Nb4Sb2O (P-6m2)

This crystal was derived from V4P2O (P-6m2; itself a randomly generated crystal) by replacing V by Nb, then replacing P by Sb.

VASP relaxed the cell in PBEsol, with PBE PAW potentials (O, Nb_sv, Sb), a 520 eV cutoff, Gaussian smearing of 0.1 eV. A copy was also relaxed with the machine-learned potential MACE-MPA-0.

Computing times, on virtual CPUs of a shared server
Method | k-points | One run
PBEsol (VASP) | 11×11×3 | 5.1 min on 1 CPU
MS2 (VASP) | 11×11×3 | 3.9 min on 6 CPUs
MACE-MPA-0 | n/a | under 1 s on 1 CPU
One run is the wall time to compute the 7-atom cell from scratch, at fixed geometry with those k-points, plus any analysis of its bands, orbitals and charges, which differs between methods.

The density of states is a broadened average over interpolated bands, and can be 20% or more from the value at the Fermi level itself. The orbitals' densities at the program's own Fermi level add up to more than the PBEsol density of states. Two such values in three are over 10% too low, and some by half.

The crystal is hexagonal, P-6m2 (No. 187), with a = 3.486 Å, c = 12.149 Å. Its sites are O 1f (2/3, 1/3, 1/2); Sb 2h (1/3, 2/3, 0.1620); Nb 1a (0, 0, 0), 2i (2/3, 1/3, 0.3258), 1d (1/3, 2/3, 1/2).

At 0 K, MACE-MPA-0 finds it unstable, with imaginary vibration at the zone centre (down to 52i cm⁻¹).

Formation energy (eV/atom): PBEsol gives −0.451, MACE-MPA-0 gives −0.314
Volume per atom (Å³): PBEsol gives 18.27, MACE-MPA-0 gives 19.08
Density of states at E_F (states/eV per atom): PBEsol gives 0.31

It has no band gap in PBEsol, and the states at the Fermi level are mainly Nb d.